Relaxed point defects in Ti2CN (P4/mmm)

Each is one defect in a periodic cell, named by the atoms that it adds and removes. Nearby atoms may have rearranged, and its site needn't be the most stable one. Unless it was free, the lattice is the bulk crystal's, which may come from another functional.

Zr in place of one Ti atom (C18N18Ti35Zr), relaxed in r2SCAN:
72
Lattice="-3.0246 -3.0246 8.5501 6.0492 -6.0492 4.2751 3.0246 9.0738 0" pbc="T T T"
Zr 0 0 0
N 1.512 4.537 0
C 3.025 -3.025 2.138
C 3.028 0 2.141
Ti 4.537 1.512 2.138
C 3.027 3.025 2.141
Ti 1.512 4.536 2.149
Ti 4.535 4.535 2.137
C 3.025 6.046 2.14
Ti 1.522 -1.522 2.167
C 0.001 0 2.207
Ti 1.524 1.522 2.168
N 4.495 -4.495 4.275
Ti 3.025 -3.025 4.278
Ti 6.053 -2.985 4.276
N -1.512 -1.512 4.275
N 1.511 -1.509 4.28
N 4.531 -1.514 4.275
Ti 0.001 0 4.293
Ti 3.038 0.002 4.282
Ti 6.048 0 4.275
N 1.515 1.513 4.28
N 4.534 1.51 4.275
N 7.519 1.471 4.274
Ti 0 3.025 4.275
Ti 3.028 3.024 4.277
Ti 6.009 3.023 4.275
N 1.513 4.534 4.271
N 4.536 4.537 4.275
Ti 3.034 6.035 4.276
Ti 1.512 -4.537 6.413
Ti 4.527 -4.525 6.44
C 0.003 -3.025 6.41
C 3.023 -3.023 6.415
C 6.05 -3.022 6.416
Ti -1.502 -1.503 6.382
Ti 1.515 -1.512 6.406
Ti 4.536 -1.51 6.418
C 0.002 0.002 6.419
C 3.025 0 6.413
C 6.048 -0.002 6.406
Ti 1.514 1.51 6.407
Ti 4.534 1.512 6.42
Ti 7.551 1.503 6.443
C 0 3.022 6.41
C 3.027 3.023 6.41
C 6.046 3.025 6.415
Ti 1.522 4.525 6.385
Ti 3.015 -6.035 8.55
N 1.514 -4.537 8.55
Ti 0.04 -3.023 8.55
Ti 3.022 -3.024 8.548
N 4.534 -1.513 8.545
Ti 0.001 0 8.55
Ti 3.012 -0.002 8.544
Ti 6.048 0 8.532
N 1.518 1.514 8.55
N 4.538 1.509 8.545
Ti -0.004 2.985 8.549
Ti 3.025 3.025 8.547
N 1.554 4.495 8.55
N 4.536 -4.534 8.554
N -1.47 -1.471 8.552
N 1.515 -1.51 8.55
C 6.048 0 10.618
C 3.024 -6.046 10.685
Ti 1.514 -4.535 10.688
Ti 4.537 -4.536 10.677
C 3.022 -3.025 10.684
Ti 4.525 -1.522 10.658
C 3.021 0 10.684
Ti 4.527 1.522 10.658

Zr in place of one C atom (C17N18Ti36Zr), relaxed in r2SCAN:
72
Lattice="-3.0246 -3.0246 8.5501 6.0492 -6.0492 4.2751 3.0246 9.0738 0" pbc="T T T"
N 1.505 4.522 0.018
Ti 1.747 -1.748 2.059
Zr 0 0 2.138
C 2.978 -0.003 2.141
Ti 1.512 4.537 2.138
C 3.037 6.094 2.113
Ti 1.735 1.745 2.232
C 3.099 3.092 2.164
Ti 4.568 4.511 2.151
N -1.466 -1.447 4.199
N 1.464 -1.445 4.215
Ti 6.021 -0.05 4.237
N 7.536 1.471 4.235
Ti 3.033 6.132 4.235
N 4.585 -4.604 4.336
Ti 6.04 -3.108 4.315
Ti 3.025 -3.025 4.275
N 4.52 -1.529 4.27
Ti 2.986 -0.011 4.259
N 4.537 1.512 4.275
N 1.537 1.554 4.315
Ti 6.088 3.036 4.291
Ti 3.053 3.075 4.313
N 1.52 4.552 4.257
N 4.554 4.554 4.28
Ti 0.001 0.124 4.607
Ti 7.339 1.279 6.318
C 6.037 -3.069 6.437
C -0.004 -3.013 6.404
C 2.935 -2.961 6.417
Ti -1.512 -1.512 6.413
Ti 4.505 -1.486 6.399
C 5.974 -0.067 6.386
C 3.012 0.006 6.418
Ti 1.533 1.541 6.447
Ti 4.5 1.512 6.398
C 0 3.025 6.413
C 3.044 3.033 6.408
C 6.096 3.028 6.409
Ti 1.541 4.527 6.358
Ti 4.487 4.551 6.394
Ti 4.302 -4.301 6.492
Ti 1.488 -1.493 6.461
C -0.017 0.014 6.526
Ti 3.058 -6.051 8.529
N 4.515 -1.506 8.542
Ti 6.027 -0.033 8.524
N 4.549 1.5 8.527
Ti 0.014 3.015 8.546
Ti 3.065 3.003 8.509
N 1.535 4.503 8.513
N 1.512 -4.537 8.55
N 4.515 -4.503 8.587
Ti -0.034 -3.023 8.571
Ti 2.984 -3.003 8.591
Ti 6.035 -3.015 8.554
N -1.558 -1.578 8.626
N 1.5 -1.5 8.573
Ti 0.022 0.033 8.577
Ti 3.025 0 8.55
N 1.534 1.506 8.558
C 6.066 -0.014 10.575
Ti 4.561 1.493 10.639
C 3.028 -6.061 10.697
Ti 1.562 -4.551 10.707
Ti 4.508 -4.527 10.742
C 3.005 -3.033 10.692
Ti 1.549 -1.512 10.702
Ti 4.516 -1.541 10.653
C 3.038 -0.006 10.682
C 3.114 2.961 10.683
Ti 6.048 -0.124 12.493

Zr in place of one N atom (C18N17Ti36Zr), relaxed in r2SCAN:
72
Lattice="-3.0246 -3.0246 8.5501 6.0492 -6.0492 4.2751 3.0246 9.0738 0" pbc="T T T"
N 1.505 4.48 0.007
Ti 1.513 -1.473 2.088
C 0.021 0.029 2.084
C 2.996 0.043 2.1
C 3.009 3.011 2.115
Ti 1.508 4.51 2.112
C 3.028 6.049 2.127
Ti 4.553 4.572 2.177
Ti 1.511 1.532 2.504
Ti 3.075 6.035 4.237
N 4.524 -4.54 4.273
Ti 2.949 -3.012 4.263
Ti 5.735 -2.811 4.283
N 1.495 -1.498 4.275
N 4.435 -1.431 4.281
Ti 0 0 4.275
Ti 3.024 -0.026 4.304
Ti 6.024 0.017 4.273
N 7.459 1.428 4.259
N 4.514 1.522 4.284
Ti 8.804 2.764 4.26
Ti 6.003 3.029 4.266
Ti 3.043 3.075 4.305
N 1.512 4.537 4.275
N 4.533 4.533 4.273
N 1.508 1.532 4.392
Ti -1.511 -1.532 6.046
Ti 4.552 -4.539 6.377
C -0.01 -3.003 6.438
C 3.025 -3.025 6.413
C 6.06 -3.047 6.387
Ti 1.497 -1.511 6.448
C 3.024 0.006 6.424
C 6.038 -0.011 6.407
Ti 1.532 1.539 6.401
Ti 4.537 1.512 6.413
Ti 7.542 1.486 6.425
C -0.003 3.025 6.423
C 3.036 3.036 6.418
C 6.05 3.018 6.401
Ti 4.559 4.524 6.371
Ti 1.517 4.564 6.438
Ti 4.515 -1.499 6.455
C -0.021 -0.029 6.466
N 7.565 1.493 8.433
Ti 3.025 -6.024 8.521
N 1.614 -4.618 8.544
Ti 0.314 -3.238 8.542
Ti 6.031 -0.051 8.52
N 4.56 1.502 8.542
N 1.519 4.594 8.543
N 4.555 -4.551 8.55
Ti 3.1 -3.038 8.562
Ti 5.999 -3.011 8.588
Zr -1.512 -1.512 8.55
N 1.525 -1.509 8.552
N 4.541 -1.509 8.552
Ti 3.071 -0.004 8.559
Ti 0.27 0.26 8.565
N 1.615 1.596 8.566
Ti 0 3.025 8.55
Ti 3.049 3.007 8.552
Ti 4.521 -1.548 10.648
C 3.053 -6.093 10.725
C 0.004 -6.038 10.686
Ti 4.536 -4.576 10.737
Ti 1.512 -4.537 10.688
C 3.02 -3.036 10.689
Ti 1.495 -1.502 10.674
C 3.025 0 10.688
C 6.065 0.013 10.71
Ti 4.554 1.502 10.701

Pd in place of one Ti atom (C18N18PdTi35), relaxed in r2SCAN:
72
Lattice="-3.0246 -3.0246 8.5501 6.0492 -6.0492 4.2751 3.0246 9.0738 0" pbc="T T T"
N 1.508 4.524 0.006
Ti 1.515 -1.485 2.141
C -0.019 -0.019 2.129
C 3.044 -0.019 2.139
Pd 1.512 1.512 2.138
Ti 4.518 1.512 2.136
C 3.044 3.043 2.146
Ti 1.51 4.509 2.134
Ti 4.545 4.549 2.144
C 3.025 6.049 2.138
C 6.045 6.047 2.143
N 4.546 -4.538 4.273
Ti 6.089 -3.073 4.253
Ti 3.056 -2.997 4.278
N 1.517 -1.499 4.269
N 4.537 -1.512 4.275
Ti 2.985 0.048 4.297
Ti 6.018 -0.028 4.272
Ti 0.05 0.051 4.283
N 4.528 1.513 4.277
N 7.558 1.51 4.27
Ti 0.039 2.993 4.302
Ti 2.99 2.986 4.3
Ti 6.049 3.025 4.275
N 1.514 4.523 4.27
N 4.54 4.539 4.28
Ti 3.03 6.038 4.256
N 1.516 1.515 4.497
Ti -1.51 -1.518 6.315
Ti 1.521 -4.532 6.406
Ti 4.556 -4.536 6.414
C 0.007 -3.029 6.391
C 3.027 -3.025 6.41
C 6.029 -3.006 6.411
Ti 1.507 -1.509 6.412
Ti 4.529 -1.511 6.423
C 0 0 6.413
C 3.035 -0.011 6.433
C 6.053 0.002 6.407
Ti 4.529 1.516 6.429
Ti 7.554 1.5 6.407
C -0.007 3.029 6.434
C 3.031 3.033 6.433
C 6.051 3.027 6.406
Ti 1.512 4.537 6.413
Ti 1.51 1.518 6.51
N -1.516 -1.515 8.328
Ti 3.037 -6.055 8.529
N 1.514 -4.529 8.548
N 4.549 -4.534 8.542
Ti -2.99 -2.986 8.525
Ti -0.039 -2.993 8.523
Ti -0.05 -0.051 8.542
Ti 6.031 -0.031 8.536
N 7.565 1.51 8.517
Ti 3.025 -3.025 8.55
N 1.501 -1.515 8.558
N 4.535 -1.52 8.552
Ti 3.013 0.006 8.572
N 1.509 1.515 8.583
N 4.537 1.512 8.55
Ti -0.006 3.036 8.57
Ti 3.043 3.056 8.564
N 1.511 4.551 8.555
C 3.014 -6.038 10.667
Ti 1.52 -4.539 10.677
Ti 4.542 -4.541 10.688
C 3.023 -3.024 10.69
Ti 4.528 -1.517 10.694
C 3.023 -0.002 10.694
C 6.042 -0.008 10.667
Ti 4.544 1.509 10.671

Pd in place of one C atom (C17N18PdTi36), relaxed in r2SCAN:
72
Lattice="-3.0246 -3.0246 8.5501 6.0492 -6.0492 4.2751 3.0246 9.0738 0" pbc="T T T"
N 1.513 4.54 0.003
Ti 1.676 -1.671 2.135
Pd 0 0 2.138
C 3.027 -0.001 2.137
Ti 1.672 1.67 2.139
C 3.061 3.054 2.148
Ti 1.512 4.537 2.138
Ti 4.543 4.511 2.138
C 3.031 6.054 2.136
N 4.535 -4.537 4.267
Ti 6.046 -3.05 4.295
Ti 3.025 -3.025 4.275
N 1.515 -1.512 4.283
N 4.535 -1.512 4.272
Ti 3.002 0.003 4.258
Ti 6.04 -0.023 4.254
N 1.521 1.52 4.284
N 4.537 1.512 4.275
N 7.552 1.504 4.266
Ti -0.004 2.996 4.256
Ti 3.034 3.048 4.297
Ti 6.072 3.022 4.292
N 1.512 4.534 4.272
N 4.539 4.537 4.278
Ti 3.028 6.075 4.255
Ti -0.002 0.001 4.502
Ti 4.373 -4.378 6.415
C 0 -3.027 6.414
C 2.983 -2.999 6.417
C 6.043 -3.029 6.414
Ti -1.512 -1.512 6.413
Ti 1.515 -1.516 6.44
Ti 4.531 -1.487 6.413
C 3.02 0.002 6.42
C 6.013 -0.03 6.402
Ti 7.402 1.355 6.411
Ti 1.519 1.528 6.435
Ti 4.504 1.516 6.407
C 0 3.025 6.413
C 3.025 3.028 6.409
C 6.047 3.026 6.413
Ti 1.524 4.525 6.383
Ti 4.496 4.535 6.406
C -0.005 0.009 6.459
Ti 3.045 -6.042 8.53
N -1.504 -1.507 8.549
N 4.525 -1.51 8.546
Ti 0.014 0.018 8.541
N 4.533 1.503 8.541
Ti 3.042 3.011 8.528
N 1.521 4.528 8.54
N 1.512 -4.537 8.55
N 4.529 -4.528 8.56
Ti -0.021 -3.032 8.571
Ti 3.008 -3.011 8.572
N 1.517 -1.503 8.559
Ti 3.025 0 8.55
Ti 6.035 -0.018 8.559
N 1.524 1.51 8.554
N 7.554 1.507 8.551
Ti 0.004 3.053 8.569
C 6.054 -0.009 10.641
C 3.025 -6.046 10.686
Ti 1.553 -4.535 10.694
Ti 4.525 -4.525 10.718
C 3.024 -3.028 10.691
Ti 1.546 -1.516 10.693
Ti 4.53 -1.528 10.665
C 3.029 -0.002 10.681
Ti 4.534 1.516 10.66
C 3.066 2.999 10.683
Ti 6.051 -0.001 12.599

Pd in place of one N atom (C18N17PdTi36), relaxed in r2SCAN:
72
Lattice="-3.0246 -3.0246 8.5501 6.0492 -6.0492 4.2751 3.0246 9.0738 0" pbc="T T T"
C 3.024 -3.025 2.137
Ti 1.512 -1.494 2.122
C -0.002 -0.001 2.136
C 3.025 0.004 2.142
Ti 4.523 1.516 2.13
C 3.029 3.028 2.144
Ti 1.511 4.521 2.131
C 3.026 6.048 2.138
Ti 4.547 4.552 2.168
Ti 1.514 1.516 2.39
N 4.515 -4.539 4.275
Ti 2.981 -3.031 4.27
Ti 5.863 -2.859 4.274
N 1.507 -1.507 4.277
N 4.494 -1.475 4.28
N 7.557 -1.497 4.277
Ti 0 0 4.275
Ti 3.049 -0.034 4.289
Ti 6.062 0.031 4.277
N 1.513 1.521 4.329
N 4.529 1.515 4.283
N 7.515 1.478 4.268
Ti 8.903 2.844 4.273
Ti 6.019 3.037 4.273
Ti 3.043 3.06 4.289
N 1.512 4.537 4.275
N 4.537 4.533 4.275
Ti 3.063 6.028 4.261
Ti -1.514 -1.516 6.16
Ti 4.551 -4.536 6.396
C 0.003 -3.026 6.407
C 3.025 -3.025 6.413
C 6.046 -3.023 6.418
Ti 1.498 -1.513 6.43
Ti 4.526 -1.503 6.439
C 0.002 0.001 6.414
C 3.027 0.002 6.417
C 6.045 -0.001 6.412
Ti 1.526 1.524 6.379
Ti 4.537 1.512 6.413
Ti 7.548 1.501 6.446
C -0.002 3.026 6.412
C 3.029 3.026 6.413
C 6.047 3.023 6.409
Ti 4.548 4.528 6.387
Ti 1.513 4.553 6.42
Ti 3.001 -6.015 8.536
N 1.556 -4.574 8.545
N 4.542 -4.542 8.548
N 1.534 -1.511 8.55
Ti 6.031 -0.035 8.537
N 4.545 1.509 8.542
N 7.561 1.504 8.496
Ti 3.011 2.993 8.548
N 1.517 4.522 8.548
Ti 0.186 -3.19 8.551
Ti 3.068 -3.018 8.555
Ti 6.011 -3.003 8.564
Pd -1.512 -1.512 8.55
N 4.536 -1.508 8.55
Ti 3.055 -0.012 8.552
Ti 0.171 0.181 8.552
N 1.559 1.547 8.557
Ti 0 3.025 8.55
C 3.024 -6.053 10.683
Ti 4.538 -4.555 10.703
Ti 1.512 -4.537 10.688
C 3.025 -3.024 10.688
Ti 4.527 -1.528 10.657
C 3.025 0 10.688
C 6.045 -0.004 10.681
Ti 4.551 1.509 10.695

Cr in place of one Ti atom (C18CrN18Ti35, net moment 2.1 μB), relaxed in r2SCAN:
72
Lattice="-3.0246 -3.0246 8.5501 6.0492 -6.0492 4.2751 3.0246 9.0738 0" pbc="T T T"
N 1.512 4.533 0.003
Ti 1.513 -1.494 2.139
C 0.009 0.009 2.137
C 3.016 0.009 2.139
Cr 1.512 1.512 2.138
Ti 4.521 1.512 2.137
C 3.016 3.016 2.138
Ti 1.512 4.518 2.136
Ti 4.536 4.536 2.134
C 3.025 6.049 2.138
C 6.045 6.047 2.139
N 4.54 -4.537 4.277
Ti 3.034 -3.016 4.276
Ti 6.061 -3.038 4.277
N -1.509 -1.511 4.274
N 1.513 -1.508 4.272
N 4.537 -1.512 4.275
Ti 0.015 0.015 4.271
Ti 3.013 0.013 4.273
Ti 6.039 -0.009 4.275
N 1.512 1.512 4.261
N 4.534 1.513 4.273
N 7.563 1.513 4.276
Ti 0.012 3.015 4.274
Ti 3.014 3.012 4.273
Ti 6.049 3.025 4.275
N 1.513 4.532 4.271
N 4.536 4.536 4.274
Ti 3.027 6.045 4.268
Ti 1.514 -4.535 6.413
Ti 4.553 -4.536 6.414
C -0.001 -3.024 6.412
C 3.025 -3.026 6.411
C 6.058 -3.033 6.412
Ti -1.512 -1.514 6.381
Ti 1.508 -1.508 6.412
Ti 4.539 -1.515 6.417
C 0 0 6.413
C 3.027 -0.003 6.412
C 6.054 0.003 6.411
Ti 1.512 1.514 6.444
Ti 4.532 1.513 6.414
Ti 7.563 1.513 6.416
C 0.001 3.024 6.414
C 3.023 3.024 6.413
C 6.05 3.026 6.411
Ti 1.512 4.537 6.413
Ti 3.027 -6.05 8.545
N 4.541 -4.536 8.547
N 4.538 -1.516 8.549
Ti 6.043 -0.01 8.546
N 1.512 -4.533 8.551
Ti -3.014 -3.012 8.552
Ti -0.012 -3.015 8.551
Ti 3.025 -3.025 8.55
N -1.512 -1.512 8.564
N 1.508 -1.513 8.554
Ti -0.015 -0.015 8.554
Ti 3.022 0.001 8.555
N 1.509 1.511 8.551
N 4.537 1.512 8.55
Ti -0.003 3.029 8.557
Ti 3.031 3.035 8.554
N 1.511 4.542 8.554
C 3.022 -6.046 10.688
Ti 1.51 -4.534 10.683
Ti 4.541 -4.541 10.688
C 3.024 -3.023 10.689
Ti 4.535 -1.514 10.687
C 3.024 -0.002 10.689
C 6.05 0.001 10.688
Ti 4.542 1.511 10.686

Cr in place of one C atom (C17CrN18Ti36, net moment 4.3 μB), relaxed in r2SCAN:
72
Lattice="-3.0246 -3.0246 8.5501 6.0492 -6.0492 4.2751 3.0246 9.0738 0" pbc="T T T"
N 1.513 4.539 0.004
Ti 1.679 -1.674 2.133
Cr 0 0 2.138
C 3.014 -0.001 2.137
Ti 1.676 1.671 2.145
C 3.059 3.054 2.146
Ti 1.512 4.537 2.138
Ti 4.539 4.512 2.139
C 3.03 6.066 2.135
N 4.536 -4.54 4.268
Ti 6.046 -3.053 4.292
Ti 3.025 -3.025 4.275
N 1.513 -1.509 4.282
N 4.534 -1.514 4.274
Ti 3.003 0.001 4.263
Ti 6.043 -0.024 4.25
N 1.521 1.519 4.286
N 4.537 1.512 4.275
N 7.553 1.505 4.264
Ti -0.005 2.999 4.261
Ti 3.03 3.049 4.3
Ti 6.071 3.023 4.287
N 1.512 4.535 4.271
N 4.54 4.538 4.276
Ti 3.028 6.077 4.258
Ti -0.003 0.006 4.51
Ti 4.37 -4.376 6.417
C 0.002 -3.026 6.414
C 2.987 -2.999 6.417
C 6.044 -3.042 6.415
Ti -1.512 -1.512 6.413
Ti 1.518 -1.518 6.438
Ti 4.535 -1.487 6.411
C 3.023 0.001 6.419
C 6.015 -0.029 6.404
Ti 7.397 1.353 6.405
Ti 1.522 1.53 6.431
Ti 4.506 1.519 6.405
C 0 3.025 6.413
C 3.028 3.027 6.41
C 6.059 3.026 6.413
Ti 1.527 4.525 6.385
Ti 4.499 4.533 6.403
C -0.003 0.008 6.46
Ti 3.044 -6.044 8.535
N 4.526 -1.51 8.547
Ti 0.008 0.016 8.541
N 4.533 1.504 8.541
N 7.555 1.511 8.55
Ti 3.04 3.019 8.523
N 1.519 4.53 8.539
N 1.512 -4.537 8.55
N 4.53 -4.53 8.561
Ti -0.019 -3.03 8.566
Ti 3.009 -3.019 8.577
N -1.506 -1.511 8.55
N 1.516 -1.504 8.559
Ti 3.025 0 8.55
Ti 6.041 -0.016 8.56
N 1.523 1.51 8.553
Ti 0.005 3.05 8.564
C 6.052 -0.008 10.64
C 3.023 -6.047 10.686
Ti 1.551 -4.533 10.697
Ti 4.523 -4.525 10.715
C 3.021 -3.027 10.69
Ti 1.543 -1.519 10.695
Ti 4.527 -1.53 10.669
C 3.027 -0.001 10.681
Ti 4.531 1.518 10.662
C 3.062 2.999 10.683
Ti 6.052 -0.006 12.591

Cr in place of one N atom (C18CrN17Ti36, net moment 1.1 μB), relaxed in r2SCAN:
72
Lattice="-3.0246 -3.0246 8.5501 6.0492 -6.0492 4.2751 3.0246 9.0738 0" pbc="T T T"
C 3.024 -3.025 2.139
Ti 1.512 -1.504 2.129
C -0.003 -0.001 2.139
C 3.025 0.001 2.145
C 3.03 3.029 2.148
Ti 1.511 4.532 2.129
C 3.025 6.048 2.135
Ti 4.538 4.543 2.154
Ti 1.511 1.517 2.34
N 4.484 -4.538 4.275
Ti 3.001 -3.031 4.269
Ti 5.924 -2.909 4.274
N 1.509 -1.513 4.275
N 4.498 -1.479 4.28
N 7.556 -1.467 4.276
Ti 0 0 4.275
Ti 3.037 -0.011 4.279
Ti 6.056 0.014 4.273
N 1.514 1.518 4.331
N 4.531 1.515 4.281
N 7.521 1.484 4.271
Ti 8.958 2.906 4.272
Ti 3.031 3.046 4.279
Ti 6.03 3.036 4.273
N 1.512 4.537 4.275
N 4.536 4.536 4.275
Ti 3.04 6.034 4.269
Ti -1.511 -1.517 6.21
Ti 4.54 -4.536 6.405
C 0.005 -3.029 6.403
C 3.025 -3.025 6.413
C 6.044 -3.02 6.422
Ti 1.509 -1.513 6.42
Ti 4.534 -1.51 6.426
C 0.003 0.001 6.411
C 3.027 0 6.418
C 6.045 -0.001 6.411
Ti 1.517 1.515 6.4
Ti 4.537 1.512 6.413
Ti 7.557 1.51 6.425
C -0.001 3.026 6.415
C 3.029 3.026 6.415
C 6.047 3.025 6.407
Ti 1.514 4.542 6.421
Ti 4.54 4.534 6.399
Ti 3.013 -6.038 8.546
N 1.551 -4.57 8.545
N 4.54 -4.536 8.55
N 1.565 -1.511 8.55
N 4.538 -1.511 8.55
Ti 6.043 -0.021 8.546
N 4.543 1.51 8.545
N 7.56 1.506 8.494
N 1.518 4.491 8.55
Ti 0.125 -3.14 8.551
Ti 3.049 -3.018 8.556
Ti 6.034 -3.01 8.556
Cr -1.512 -1.512 8.55
Ti 3.043 -0.012 8.552
Ti 0.116 0.119 8.554
N 1.553 1.541 8.555
Ti 0 3.025 8.55
Ti 3.018 3.01 8.552
C 3.024 -6.05 10.681
Ti 1.512 -4.537 10.688
Ti 4.537 -4.545 10.696
C 3.025 -3.025 10.686
Ti 1.507 -1.51 10.684
Ti 4.536 -1.518 10.671
C 3.025 0 10.688
C 6.044 -0.005 10.677
Ti 4.542 1.51 10.692

Sr in place of one Ti atom (C18N18SrTi35), relaxed in r2SCAN:
72
Lattice="-3.0246 -3.0246 8.5501 6.0492 -6.0492 4.2751 3.0246 9.0738 0" pbc="T T T"
Sr 0 0 0
N 1.512 4.537 0
C 3.025 -3.025 2.138
C 3.023 0.001 2.139
Ti 4.537 1.512 2.138
C 3.035 3.031 2.149
Ti 1.514 4.534 2.139
Ti 4.542 4.542 2.142
C 3.026 6.052 2.137
Ti 1.522 -1.52 2.18
Ti 1.529 1.528 2.18
C 0 0.004 2.326
N 4.401 -4.408 4.277
Ti 3.005 -3.003 4.283
Ti 6.048 -2.993 4.277
N -1.512 -1.512 4.275
N 1.498 -1.502 4.29
N 4.517 -1.523 4.272
Ti 0.009 0.009 4.326
Ti 3.028 0.004 4.285
Ti 6.022 -0.018 4.269
N 7.429 1.379 4.269
N 1.517 1.522 4.288
N 4.531 1.511 4.271
Ti 0 3.025 4.275
Ti 3.029 3.02 4.276
Ti 6.011 3.026 4.275
N 1.522 4.529 4.262
N 4.527 4.537 4.275
Ti 3.029 6.04 4.277
Ti 1.512 -4.537 6.413
C -0.001 -3.024 6.413
C 3.015 -3.02 6.424
C 6.048 -3.027 6.414
Ti -1.499 -1.5 6.374
Ti 1.511 -1.506 6.419
Ti 4.527 -1.517 6.413
C 0.006 0.01 6.431
C 3.025 0 6.413
C 6.043 -0.01 6.394
Ti 1.523 1.517 6.412
Ti 4.538 1.506 6.406
C 0.001 3.027 6.412
C 3.034 3.02 6.401
C 6.05 3.024 6.412
Ti 1.527 4.522 6.368
Ti 4.523 -4.522 6.458
Ti 7.549 1.5 6.451
Ti 3.021 -6.04 8.548
Ti 0.038 -3.026 8.55
Ti 3.02 -3.02 8.549
N 4.532 -1.522 8.537
Ti 3.021 -0.004 8.54
Ti 6.04 -0.009 8.499
N 4.551 1.502 8.535
Ti 0.002 2.993 8.549
Ti 3.044 3.003 8.543
N 1.648 4.408 8.548
N 1.522 -4.537 8.551
N 4.528 -4.529 8.563
N 1.519 -1.511 8.554
N -1.38 -1.379 8.556
Ti 0.027 0.018 8.557
N 1.532 1.523 8.553
C 6.049 -0.004 10.5
Ti 4.52 -1.528 10.646
Ti 4.527 1.52 10.645
C 3.023 -6.052 10.688
Ti 1.507 -4.542 10.683
Ti 4.535 -4.534 10.686
C 3.015 -3.031 10.676
C 3.026 -0.001 10.686

Sr in place of one C atom (C17N18SrTi36), relaxed in r2SCAN:
72
Lattice="-3.0246 -3.0246 8.5501 6.0492 -6.0492 4.2751 3.0246 9.0738 0" pbc="T T T"
N 1.514 4.542 0.017
Ti 1.779 -1.766 2.134
Sr 0 0 2.138
C 2.982 -0.002 2.14
Ti 1.772 1.765 2.146
Ti 1.512 4.537 2.138
Ti 4.557 4.505 2.142
C 3.038 6.103 2.134
C 3.103 3.088 2.159
N -1.488 -1.482 4.22
N 1.473 -1.469 4.244
Ti 6.017 -0.049 4.236
N 1.485 1.486 4.244
N 4.576 -4.581 4.306
Ti 6.043 -3.062 4.295
Ti 3.025 -3.025 4.275
N 4.527 -1.52 4.272
Ti 2.992 0.004 4.259
N 4.537 1.512 4.275
N 7.589 1.539 4.306
Ti -0.01 2.983 4.257
Ti 6.082 3.021 4.291
Ti 3.057 3.073 4.314
N 1.511 4.532 4.258
N 4.547 4.544 4.278
Ti 3.031 6.087 4.255
Ti -0.002 0.008 4.662
Ti 1.529 4.516 6.348
Ti 4.27 -4.284 6.416
C 6.036 -3.078 6.416
C -0.005 -3.025 6.414
C 2.938 -2.968 6.424
Ti -1.512 -1.512 6.413
Ti 4.516 -1.48 6.408
C 5.971 -0.063 6.391
C 3.01 0.003 6.418
Ti 7.302 1.259 6.404
Ti 4.478 1.513 6.396
C 0 3.025 6.413
C 3.025 3.029 6.409
C 6.091 3.026 6.41
Ti 4.465 4.539 6.401
Ti 1.508 -1.51 6.465
C -0.008 0.017 6.528
Ti 1.523 1.544 6.464
Ti 3.05 -6.036 8.528
N 4.565 -4.564 8.518
N 4.519 -1.518 8.54
Ti 6.02 -0.035 8.544
N 4.538 1.501 8.528
Ti 3.07 3 8.509
N 1.512 -4.537 8.55
Ti -0.025 -3.038 8.572
Ti 2.979 -3 8.591
N -1.537 -1.543 8.605
N 1.511 -1.501 8.572
Ti 0.029 0.035 8.556
Ti 3.025 0 8.55
N 1.53 1.518 8.56
Ti 0.01 3.066 8.568
N 1.484 4.564 8.582
Ti 4.526 -1.544 10.636
C 6.058 -0.017 10.572
Ti 4.541 1.51 10.635
C 3.03 -6.049 10.686
Ti 1.585 -4.539 10.7
C 3.024 -3.029 10.691
Ti 1.571 -1.513 10.705
C 3.039 -0.003 10.682
C 3.112 2.968 10.677
Ti 4.52 -4.516 10.753
Ti 6.051 -0.008 12.438

Sr in place of one N atom (C18N17SrTi36), relaxed in r2SCAN:
72
Lattice="-3.0246 -3.0246 8.5501 6.0492 -6.0492 4.2751 3.0246 9.0738 0" pbc="T T T"
Ti 1.512 -1.481 2.097
C 0.019 0.023 2.084
C 2.988 0.04 2.104
C 3 3.005 2.104
Ti 1.509 4.509 2.12
C 3.027 6.047 2.129
Ti 4.564 4.574 2.187
Ti 1.507 1.522 2.533
Ti 3.088 6.024 4.233
N 4.596 -4.541 4.274
Ti 2.948 -3.006 4.267
Ti 5.74 -2.746 4.277
N 1.494 -1.498 4.278
N 4.433 -1.43 4.285
Ti 0 0 4.275
Ti 3.032 -0.033 4.305
Ti 6.019 0.043 4.271
N 7.46 1.425 4.26
N 4.514 1.523 4.283
Ti 8.782 2.725 4.266
Ti 5.984 3.019 4.262
Ti 3.055 3.079 4.307
N 1.512 4.537 4.275
N 4.539 4.534 4.274
N 1.509 1.535 4.388
Ti -1.507 -1.522 6.017
Ti 4.559 -4.538 6.366
C -0.018 -3 6.448
C 3.025 -3.025 6.413
C 6.067 -3.049 6.377
C 3.02 0.008 6.426
C 6.035 -0.01 6.407
Ti 1.534 1.542 6.385
Ti 4.537 1.512 6.413
Ti 7.54 1.483 6.44
C -0.002 3.027 6.422
C 3.038 3.035 6.418
C 6.053 3.016 6.399
Ti 4.568 4.52 6.361
Ti 1.515 4.564 6.43
Ti 1.49 -1.511 6.459
Ti 4.506 -1.495 6.464
C -0.019 -0.023 6.466
N 7.565 1.49 8.437
Ti 3.017 -6.016 8.52
N 1.616 -4.619 8.54
N 4.555 -4.551 8.547
Ti 0.309 -3.303 8.548
Ti 6.019 -0.054 8.518
N 4.56 1.502 8.542
N 1.525 4.612 8.546
Ti 3.102 -3.043 8.558
Ti 5.986 -3 8.592
Sr -1.512 -1.512 8.55
N 1.453 -1.508 8.551
N 4.535 -1.509 8.551
Ti 3.09 0.005 8.563
Ti 0.292 0.3 8.559
N -1.525 1.437 8.555
N 1.614 1.6 8.565
Ti 0 3.025 8.55
Ti 3.055 2.982 8.554
Ti 4.51 -1.55 10.638
C 3.061 -6.089 10.721
C 0.01 -6.042 10.689
Ti 4.538 -4.568 10.728
Ti 1.512 -4.537 10.688
C 3.015 -3.032 10.686
Ti 1.484 -1.503 10.658
C 3.025 0 10.688
C 6.074 0.02 10.721
Ti 4.565 1.503 10.717
